Relaxed crystal structures

NaGe2VO6 (C2/c), relaxed in r2SCAN+U:
{"group": "C2/c", "cell": {"a": 9.982, "b": 8.795, "c": 5.477, "beta": 105.53}, "sites": [["Na", "4e", 0, 0.1911, 0.25], ["Ge", "8f", 0.2119, 0.0965, 0.7672], ["V", "4e", 0, 0.5914, 0.25], ["O", "8f", 0.1069, 0.4147, 0.1357], ["O", "8f", 0.1352, 0.2704, 0.6731], ["O", "8f", 0.1403, 0.0231, 1.004]]}
